Relaxed surfaces of Ba2GeO4 (Pnma)

Miller indices refer to the conventional cell with roughly a = 7.7 Å, b = 6.0 Å, c = 10.4 Å. A slab's termination, or an adsorbate's site, needn't be the most stable one. Unless it was free, the lattice is the bulk crystal's, which may come from another functional.

A (001) slab (8 Ba, 4 Ge and 16 O atoms), relaxed in r2SCAN:
28
Lattice="5.9331 0 0 0 7.6017 0 0 0 25.2089" pbc="T T F"
Ba 1.483 3.428 8.054
O 2.991 1.437 8.616
O 5.909 1.437 8.616
O 1.483 5.834 8.935
O 4.45 3.921 9.007
Ba 4.45 6.556 9.13
Ge 4.45 2.174 9.24
Ge 1.483 5.473 10.654
Ba 1.483 1.143 10.903
O 4.45 1.626 10.941
O 1.483 3.731 10.901
O 0.055 6.228 11.377
O 2.912 6.228 11.377
Ba 4.45 3.974 12.063
Ba 4.45 0.173 13.145
O 0.055 2.427 13.831
O 2.912 2.427 13.831
Ba 1.483 4.944 14.306
O 4.45 5.426 14.268
O 1.483 7.532 14.308
Ge 1.483 1.673 14.555
Ge 4.45 5.975 15.969
Ba 4.45 2.755 16.079
O 4.45 0.12 16.202
O 1.483 2.033 16.273
O 2.991 5.238 16.593
O 5.909 5.238 16.593
Ba 1.483 7.229 17.155

A (010) slab (16 Ba, 8 Ge and 32 O atoms), relaxed in r2SCAN with the first 24 atoms held:
56
Lattice="7.6017 0 0 0 10.522 0 0 0 27.5864" pbc="T T F"
Ba 1.18 0.806 12.31
O 3.733 0.831 12.31
Ge 5.482 0.821 12.31
Ge 1.681 4.44 12.31
O 7.534 4.43 12.31
Ba 4.981 4.456 12.31
O 2.373 6.077 12.31
Ba 7.56 7.335 12.31
Ba 3.759 8.448 12.31
O 6.174 9.706 12.31
O 6.131 1.583 13.753
O 2.33 3.678 13.753
O 5.272 6.844 13.833
O 1.471 8.939 13.833
O 1.428 0.816 15.276
Ba 3.843 2.074 15.276
Ba 0.042 3.187 15.276
O 5.229 4.445 15.276
O 0.068 6.092 15.276
Ba 2.621 6.067 15.276
Ge 5.921 6.082 15.276
Ge 2.12 9.701 15.276
O 3.869 9.691 15.276
Ba 6.422 9.717 15.276
O 4.902 6.876 8.096
O 1.101 8.907 8.096
Ba 2.351 6.785 8.99
Ba 6.152 8.998 8.99
O 7.514 5.892 9.151
O 3.713 9.891 9.151
Ge 5.743 5.92 9.281
Ge 1.942 9.863 9.281
O 1.375 0.996 9.486
O 5.176 4.265 9.486
Ba 3.814 2.036 9.592
Ba 0.013 3.225 9.592
O 5.375 6.817 10.787
O 1.574 8.966 10.787
O 6.058 1.674 10.883
O 2.257 3.587 10.883
O 5.345 6.935 16.703
O 1.544 8.848 16.703
O 6.028 1.556 16.799
O 2.227 3.705 16.799
Ba 7.588 7.297 17.994
Ba 3.787 8.486 17.994
O 2.426 6.257 18.1
O 6.227 9.526 18.1
Ge 5.659 0.659 18.305
Ge 1.858 4.602 18.305
O 3.889 0.631 18.435
O 0.088 4.63 18.435
Ba 1.45 1.524 18.596
Ba 5.251 3.737 18.596
O 6.501 1.615 19.491
O 2.7 3.646 19.491

A (101) slab (16 Ba, 8 Ge and 32 O atoms), relaxed in r2SCAN with the first 24 atoms held:
56
Lattice="5.9331 0 0 0 12.9807 0 0 0 27.5928" pbc="T T F"
Ge 1.483 5.914 11.598
O 0.04 6.912 11.677
O 2.927 6.912 11.677
Ba 1.483 2.559 11.896
Ba 4.45 9.098 11.964
O 1.483 12.806 12.161
Ba 4.45 12.943 12.368
Ge 1.483 11.074 12.559
O 1.483 4.992 13.117
Ba 4.45 5.146 13.312
O 0.04 10.836 13.531
O 2.927 10.836 13.531
O 3.006 2.144 14.062
O 5.893 2.144 14.062
Ba 1.483 7.834 14.281
O 4.45 7.988 14.476
Ge 4.45 1.907 15.034
Ba 1.483 0.038 15.225
O 4.45 0.175 15.432
Ba 1.483 3.882 15.629
Ba 4.45 10.422 15.697
O 3.006 6.069 15.916
O 5.893 6.069 15.916
Ge 4.45 7.066 15.995
O 0.039 10.713 8.122
O 2.927 10.713 8.122
Ba 1.483 3.333 8.232
O 4.45 3.824 8.32
Ge 4.45 10.433 8.904
Ba 1.483 8.827 8.969
O 4.45 8.653 9.296
Ba 1.483 12.413 9.428
O 0.011 1.803 9.698
O 2.955 1.803 9.698
Ge 4.45 2.732 9.721
Ba 4.45 6.077 9.679
O 1.483 5.067 10.038
O 4.45 11.363 10.432
O 4.45 3.723 11.199
O 1.483 10.012 11.175
O 4.45 2.968 16.418
O 1.483 9.258 16.394
O 1.483 1.618 17.161
O 4.45 7.913 17.555
Ba 1.483 6.903 17.914
Ge 1.483 10.249 17.872
O 2.978 11.178 17.895
O 5.922 11.178 17.895
Ba 4.45 0.568 18.165
O 1.483 4.328 18.296
Ba 4.45 4.154 18.623
Ge 1.483 2.548 18.689
O 1.483 9.157 19.273
Ba 4.45 9.648 19.361
O 3.006 2.268 19.471
O 5.894 2.268 19.471

A (210) slab (32 Ba, 16 Ge and 64 O atoms), relaxed in r2SCAN with the first 48 atoms held:
112
Lattice="10.522 0 0 0 14.0922 0 0 0 29.282" pbc="T T F"
O 0.831 3.336 12.183
Ba 8.448 3.322 12.205
O 4.43 10.382 12.183
Ba 7.335 10.368 12.205
Ge 9.701 6.704 12.425
Ge 6.082 13.75 12.425
O 6.844 1.223 12.658
O 8.939 8.269 12.658
Ba 6.067 6.434 12.847
Ba 9.717 13.48 12.847
Ba 4.456 2.663 13.234
Ba 0.806 9.709 13.234
O 1.583 0.827 13.424
O 3.678 7.873 13.424
Ge 0.821 2.392 13.656
Ge 4.44 9.439 13.656
Ba 2.074 5.774 13.876
O 9.691 5.76 13.898
Ba 3.187 12.821 13.876
O 6.092 12.807 13.898
O 9.706 2.019 14.239
O 6.077 9.065 14.239
O 6.844 3.788 14.301
O 8.939 10.834 14.301
O 1.583 3.258 14.981
O 4.445 5.027 15.043
O 3.678 10.304 14.981
O 0.816 12.073 15.043
O 4.43 1.286 15.384
Ba 7.335 1.272 15.406
O 0.831 8.332 15.384
Ba 8.448 8.318 15.406
Ge 6.082 4.654 15.626
Ge 9.701 11.7 15.626
O 6.844 6.219 15.858
O 8.939 13.265 15.858
Ba 9.717 4.383 16.048
Ba 6.067 11.429 16.048
Ba 0.806 0.613 16.435
Ba 4.456 7.659 16.435
O 1.583 5.823 16.624
O 3.678 12.869 16.624
Ge 4.44 0.342 16.857
Ge 0.821 7.388 16.857
Ba 3.187 3.724 17.077
O 6.092 3.71 17.098
Ba 2.074 10.77 17.077
O 9.691 10.756 17.098
O 8.23 0.798 8.321
O 7.553 7.844 8.321
O 0.45 2.326 8.861
O 4.811 9.372 8.861
Ba 7.094 5.505 9.109
Ba 8.689 12.551 9.109
Ge 9.359 1.783 9.245
O 4.339 5.515 9.175
Ge 6.424 8.829 9.245
O 0.922 12.561 9.175
O 8.361 3.205 9.602
O 7.422 10.251 9.602
Ba 6.174 1.587 9.866
Ba 9.61 8.633 9.866
Ba 1.028 4.482 10.055
Ba 4.233 11.528 10.055
O 3.586 2.821 10.247
O 1.675 9.867 10.247
Ge 4.322 4.4 10.5
Ge 0.939 11.446 10.5
Ba 1.845 0.783 10.565
Ba 3.416 7.829 10.565
O 9.598 0.823 10.757
O 6.185 7.869 10.757
O 5.966 4.038 11.106
O 8.926 5.876 11.064
O 9.817 11.084 11.106
O 6.857 12.922 11.064
O 4.461 0.043 11.782
O 0.8 7.089 11.782
O 3.559 5.221 11.856
O 1.702 12.267 11.856
O 8.82 1.825 17.426
O 6.963 8.871 17.426
O 9.722 7.003 17.5
O 6.061 14.049 17.5
O 3.665 1.17 18.218
O 0.705 3.009 18.176
O 1.596 8.216 18.218
O 4.556 10.055 18.176
O 4.337 6.223 18.525
O 0.924 13.269 18.525
Ba 7.106 6.263 18.717
Ba 8.677 13.309 18.717
Ge 9.583 2.646 18.782
Ge 6.2 9.692 18.782
O 8.847 4.225 19.035
O 6.936 11.272 19.035
Ba 6.289 2.564 19.227
Ba 9.494 9.61 19.227
Ba 0.912 5.459 19.416
Ba 4.349 12.505 19.416
O 3.1 3.841 19.68
O 2.161 10.887 19.68
Ge 4.098 5.263 20.037
Ge 1.163 12.309 20.037
O 9.6 1.531 20.107
O 6.183 8.577 20.107
Ba 1.833 1.541 20.173
Ba 3.428 8.587 20.173
O 5.711 4.72 20.421
O 10.072 11.766 20.421
O 2.969 6.248 20.961
O 2.292 13.294 20.961

A (211) slab (32 Ba, 16 Ge and 64 O atoms), relaxed in r2SCAN with the first 48 atoms held:
112
Lattice="12.0795 0 0 -5.8282 12.8305 0 0 0 29.2042" pbc="T T F"
O 0.004 0.842 12.118
O 9.224 5.116 12.285
O -4.354 10.231 12.449
O -1.555 10.193 12.367
Ge -2.928 11.289 12.368
Ge 3.112 11.029 12.721
Ba 2.535 2.007 12.943
Ba 5.661 8.472 12.875
Ba 6.067 0.193 13.022
O 3.184 4.607 12.977
Ba 6.013 4.31 13.121
Ba 9.544 2.497 13.199
O 3.067 12.727 13.165
Ba 0.591 8.862 13.267
Ge 3.139 6.306 13.421
O -1.474 7.103 13.694
Ge 9.179 6.046 13.774
O 7.806 7.141 13.775
O -2.973 12.219 13.857
O -0.004 3.662 14.024
O 3.121 9.997 14.133
Ba 6.278 12.17 14.183
O 4.565 6.544 14.455
O 1.766 6.632 14.467
O 7.399 2.035 14.737
O 4.6 2.124 14.75
Ba -2.941 9.328 15.022
O 0.216 11.501 15.071
O 9.17 5.005 15.18
O 6.31 9.279 15.347
O 1.359 1.526 15.429
Ge -0.014 2.621 15.43
O 10.64 1.564 15.511
Ge 6.026 2.362 15.783
Ba 2.747 12.635 15.937
Ba -0.379 6.17 16.005
O 0.27 8.77 16.039
Ba 3.153 4.357 16.084
O 5.981 4.06 16.227
Ba 3.099 8.474 16.182
Ba 3.505 0.195 16.329
Ba 6.63 6.66 16.261
Ge 0.225 10.469 16.483
Ge 6.265 10.209 16.836
O -4.389 11.267 16.756
O 4.892 11.305 16.837
O -0.059 3.551 16.919
O -2.918 7.825 17.086
Ba 0.144 4.066 8.441
O 0.539 8.673 8.627
O 4.679 6.637 8.827
O -1.228 6.038 8.975
O 6.055 3.268 9.172
O 7.766 6.875 9.248
O 11.588 0.703 9.327
Ge 0.069 7.18 9.394
O 1.449 6.02 9.488
Ba 8.398 4.5 9.813
Ge 6.108 7.041 9.754
Ba 3.097 8.42 9.782
O 6.382 0.34 9.982
Ba -0.411 10.797 9.995
Ba 3.824 4.577 10.098
O 5.883 8.73 10.233
Ba 6.661 11.225 10.206
Ba 9.031 0.334 10.364
Ge 6.124 2.043 10.385
O 1.299 2.912 10.457
Ge -0.079 1.8 10.64
O 10.639 2.959 10.605
O -2.902 12.05 10.804
O -0.341 7.709 11.037
O 5.996 5.963 11.202
Ba -2.931 7.917 11.222
O 7.611 2.341 11.376
O 4.845 2.299 11.584
O 1.686 10.797 11.662
O 4.504 10.871 11.663
Ba 0.085 5.202 12.039
O 3.064 7.39 12.058
O 6.102 1.277 17.146
Ba 9.081 3.465 17.166
O -1.167 10.626 17.541
O 1.651 10.701 17.542
O 4.32 6.368 17.62
O 1.554 6.326 17.828
Ba 0.017 0.75 17.982
O 3.169 2.704 18.003
O 9.507 0.958 18.167
O 6.239 9.448 18.4
O -1.473 5.708 18.599
Ge -2.836 6.867 18.565
O 7.866 5.756 18.747
Ge 3.041 6.624 18.819
Ba 0.134 8.333 18.841
Ba -3.324 10.272 18.999
O -2.546 12.767 18.972
Ba 5.341 4.091 19.107
O 2.784 8.327 19.222
Ba 3.748 10.701 19.209
Ba 6.068 0.247 19.423
Ge 3.057 1.627 19.45
Ba 0.767 4.167 19.391
O 7.717 2.647 19.716
Ge 9.097 1.487 19.81
O -2.422 7.964 19.878
O 1.399 1.792 19.956
O 3.11 5.399 20.032
O 10.393 2.629 20.229
O 4.486 2.03 20.378
O 2.798 12.825 20.578
Ba 9.021 4.601 20.763

A (100) slab (32 Ba, 16 Ge and 64 O atoms), relaxed in r2SCAN with the first 48 atoms held:
112
Lattice="10.522 0 0 0 11.8661 0 0 0 31.1392" pbc="T T F"
Ba 9.717 4.45 12.949
Ba 9.717 10.383 12.949
O 1.583 0.04 13.24
O 9.706 1.483 13.197
O 1.583 2.927 13.24
O 1.583 5.973 13.24
O 9.706 7.416 13.197
O 1.583 8.86 13.24
Ge 6.082 4.45 13.45
Ge 6.082 10.383 13.45
Ge 0.821 1.483 13.889
Ge 0.821 7.416 13.889
O 6.844 3.006 14.099
O 4.445 4.45 14.142
O 6.844 5.893 14.099
O 6.844 8.939 14.099
O 4.445 10.383 14.142
O 6.844 11.826 14.099
Ba 4.456 1.483 14.39
Ba 4.456 7.416 14.39
Ba 2.074 4.45 15.528
O 9.691 4.45 15.502
Ba 2.074 10.383 15.528
O 9.691 10.383 15.502
O 0.831 1.483 15.638
Ba 8.448 1.483 15.612
O 0.831 7.416 15.638
Ba 8.448 7.416 15.612
Ba 6.067 4.45 16.749
Ba 6.067 10.383 16.749
O 3.678 0.04 17.041
O 6.077 1.483 16.998
O 3.678 2.927 17.041
O 3.678 5.973 17.041
O 6.077 7.416 16.998
O 3.678 8.86 17.041
Ge 9.701 4.45 17.251
Ge 9.701 10.383 17.251
Ge 4.44 1.483 17.689
Ge 4.44 7.416 17.689
O 8.939 3.006 17.899
O 0.816 4.45 17.942
O 8.939 5.893 17.899
O 8.939 8.939 17.899
O 0.816 10.383 17.942
O 8.939 11.826 17.899
Ba 0.806 1.483 18.191
Ba 0.806 7.416 18.191
O 10.202 4.249 7.983
O 10.202 10.182 7.983
Ba 2.202 4.324 8.112
Ba 2.202 10.257 8.112
Ba 6.548 4.498 9.281
O 4.068 5.636 9.33
Ba 6.548 10.431 9.281
O 4.068 11.569 9.33
O 5.805 2.021 9.399
O 5.805 7.954 9.399
O 2.867 2.334 9.473
O 2.867 8.267 9.473
Ge 9.828 4.512 9.65
Ge 9.828 10.445 9.65
Ge 4.278 1.365 9.958
Ge 4.278 7.298 9.958
O 8.856 5.891 10.156
O 8.856 11.824 10.156
O 0.924 4.751 10.397
O 0.924 10.684 10.397
O 9.065 3.168 10.512
O 9.065 9.101 10.512
Ba 0.599 1.519 10.699
Ba 0.599 7.452 10.699
O 4.342 1.313 11.733
Ba 7.269 1.547 11.687
Ba 3.216 4.44 11.74
O 6.125 4.415 11.707
O 4.342 7.246 11.733
Ba 7.269 7.48 11.687
O 6.125 10.348 11.707
Ba 3.216 10.373 11.74
O 4.397 1.518 19.432
Ba 7.307 1.493 19.399
O 6.18 4.621 19.406
Ba 7.307 7.426 19.399
O 4.397 7.451 19.432
O 6.18 10.554 19.406
Ba 3.253 4.386 19.452
Ba 3.253 10.319 19.452
Ba 9.923 4.414 20.44
Ba 9.923 10.348 20.44
O 1.457 2.765 20.627
O 1.457 8.698 20.627
O 9.598 1.182 20.742
O 9.598 7.115 20.742
O 1.666 0.042 20.984
O 1.666 5.975 20.984
Ge 6.244 4.568 21.181
Ge 6.244 10.501 21.181
Ge 0.694 1.421 21.489
Ge 0.694 7.354 21.489
O 7.655 3.599 21.666
O 4.717 3.912 21.74
O 7.655 9.532 21.666
O 4.717 9.846 21.74
O 6.454 0.297 21.809
O 6.454 6.23 21.809
Ba 3.974 1.435 21.858
Ba 3.974 7.368 21.858
Ba 8.32 1.609 23.027
Ba 8.32 7.542 23.027
O 0.32 1.684 23.156
O 0.32 7.617 23.156

A (011) slab (16 Ba, 8 Ge and 32 O atoms), relaxed in r2SCAN with the first 28 atoms held:
56
Lattice="7.6017 0 0 0 12.0795 0 0 0 25.5894" pbc="T T F"
O 6.131 2.855 10.953
O 5.272 8.895 10.953
Ge 2.12 0.014 11.1
O 3.869 0.004 11.094
Ba 6.422 0.027 11.107
O 7.534 6.044 11.094
Ge 1.681 6.053 11.1
Ba 4.981 6.067 11.107
O 1.428 1.44 11.904
O 2.373 7.479 11.904
O 2.33 4.681 11.983
O 1.471 10.72 11.983
Ba 3.843 2.535 12.521
Ba 7.56 8.575 12.521
Ba 0.042 3.505 13.068
Ba 3.759 9.544 13.068
O 6.131 1.359 13.607
O 5.272 7.399 13.607
O 5.229 4.6 13.686
O 6.174 10.64 13.686
O 0.068 6.035 14.495
Ba 2.621 6.013 14.482
Ge 5.921 6.026 14.49
Ba 1.18 12.053 14.482
O 3.733 12.075 14.495
Ge 5.482 12.066 14.49
O 2.33 3.184 14.636
O 1.471 9.224 14.636
Ba 3.955 0.254 8.132
Ba 7.447 6.294 8.132
O 6.626 4.01 8.456
O 4.776 10.05 8.456
O 6.148 1.218 8.75
O 5.255 7.258 8.75
O 3.849 2.842 9.15
O 7.553 8.881 9.15
Ge 5.61 2.822 9.257
Ge 5.792 8.861 9.257
O 1.645 0.119 9.416
O 2.156 6.159 9.416
Ba 1.278 2.851 9.495
Ba 2.523 8.891 9.495
Ba 5.078 3.189 16.094
Ba 6.324 9.228 16.094
O 5.446 5.921 16.173
O 5.957 11.961 16.173
Ge 1.809 3.218 16.332
Ge 1.992 9.258 16.332
O 0.048 3.198 16.44
O 3.753 9.238 16.44
O 2.347 4.822 16.84
O 1.454 10.862 16.84
O 2.825 2.03 17.134
O 0.976 8.07 17.134
Ba 0.154 5.786 17.458
Ba 3.646 11.825 17.458

A (114) slab (40 Ba, 20 Ge and 80 O atoms), relaxed in r2SCAN with the first 56 atoms held:
140
Lattice="9.6429 0 0 -4.6841 21.4644 0 0 0 28.5867" pbc="T T F"
O -1.158 6.616 12.196
Ba 1.98 18.877 12.228
Ge 0.242 7.633 12.498
Ba 1.326 10.973 12.485
O -2.872 16.833 12.486
O 5.263 7.5 12.578
O -0.036 1.457 12.693
Ge 4.546 21.208 12.782
O -1.652 11.784 12.921
O -0.076 21.071 12.855
Ba -0.292 4.102 13.046
O 1.62 6.69 13.016
O 3.993 17.495 12.975
Ba 2.254 14.789 13.072
Ba 2.705 1.518 13.222
Ba 5.25 12.205 13.248
O 3.339 9.616 13.278
O -3.718 20.276 13.319
O 6.611 4.523 13.373
O 0.351 16.7 13.439
Ge 5.371 16.562 13.512
O 4.995 14.849 13.601
O -0.304 8.807 13.716
Ba 3.633 5.334 13.809
Ge 4.717 8.673 13.796
O 3.147 20.938 13.808
O 6.117 9.691 14.098
Ba -1.705 18.894 14.066
O 4.835 2.539 14.488
Ba -1.67 14.8 14.52
Ge 6.234 3.557 14.791
Ba 7.318 6.896 14.778
O 3.121 12.756 14.778
O 1.612 3.423 14.871
O 1.272 18.845 14.986
O 5.917 16.994 15.147
Ge 0.896 17.132 15.075
O 4.341 7.707 15.214
Ba 5.701 0.025 15.339
O 7.613 2.613 15.309
O 0.342 13.418 15.268
Ba -1.396 10.712 15.364
Ba 1.6 8.128 15.54
Ba 4.013 18.905 15.515
O -0.312 5.54 15.571
O 2.275 16.199 15.612
O 2.96 0.446 15.666
O 6.343 12.624 15.732
Ge 1.721 12.486 15.805
O 1.344 10.773 15.894
O 5.689 4.73 16.009
Ba -0.018 1.257 16.101
Ge 1.067 4.597 16.089
O -0.504 16.862 16.101
O 2.466 5.614 16.391
Ba 4.287 14.817 16.359
O -0.355 3.682 8.189
Ba 4.801 1.875 8.636
O 6.272 3.99 8.626
O 2.589 15.277 8.667
O 4.211 12.558 8.809
O 1.327 18.085 8.882
Ba 2.695 20.142 8.861
O 7.535 1.468 9.031
Ge 7.796 3.231 8.959
O 2.678 3.261 9.023
Ba 1.45 12.989 9.189
Ge 2.455 16.852 9.409
O 4.039 17.712 9.51
Ba 0.676 5.385 9.639
Ba 0.676 1.63 9.99
Ba 4.903 14.687 9.959
O 2.475 10.661 10.072
Ge 3.988 11.554 10.204
O 0.755 21.128 10.204
O -0.71 11.585 10.325
O 3.521 5.635 10.495
Ge 3.25 3.903 10.553
O 2.639 0.105 10.658
O 8.244 3.664 10.671
Ba 3.267 8.292 10.849
O 5.224 10.495 10.836
Ba 6.245 5.455 11.003
O 0.643 8.488 11.03
Ba -0.63 16.306 11.034
Ba -3.775 18.786 10.95
O 4.656 3.019 11.131
O -2.497 13.945 11.1
O 1.932 16.456 11.058
O 4.04 20.714 11.13
Ge -0.641 20.66 11.192
O -1.02 18.948 11.335
O 3.484 12.834 11.411
Ba 7.501 9.6 11.466
Ge -1.241 12.793 11.472
O 1.84 3.641 11.589
O 0.236 13.75 11.76
Ba 6.645 1.514 11.896
Ba 4.306 10.716 16.69
O -3.611 19.945 16.827
O -0.531 8.589 16.998
Ba 3.451 2.63 17.121
Ge -2.135 20.901 17.114
O 2.783 20.86 17.176
O -2.355 14.746 17.252
Ge -2.734 13.035 17.394
O 6.295 9.211 17.455
O 2.227 12.98 17.457
O 4.335 17.238 17.529
O -0.879 19.749 17.487
O 0.665 3.742 17.556
Ba 4.707 6.775 17.584
Ba 0.4 14.908 17.637
Ba -2.746 17.388 17.553
Ba 7.684 3.938 17.737
O 5.728 1.735 17.75
O 2.708 8.566 17.916
O -1.33 12.125 17.928
Ge 7.702 8.327 18.034
O 7.43 6.595 18.091
O 2.018 0.645 18.262
Ge 6.964 0.676 18.383
O 5.512 12.566 18.383
O 8.476 1.568 18.515
Ba 0.632 10.6 18.597
Ba 1.365 19.007 18.628
Ba 0.633 6.845 18.948
O 2.228 15.982 19.077
Ge 3.812 16.842 19.178
Ba 4.817 20.705 19.398
O -1.37 8.969 19.563
Ge 3.155 8.998 19.628
O 3.417 10.761 19.555
Ba 3.572 13.552 19.726
O 4.94 15.609 19.705
O 2.056 21.136 19.778
O 3.678 18.417 19.92
O 4.68 8.239 19.96
Ba 6.151 10.354 19.95
O 1.663 8.548 20.397
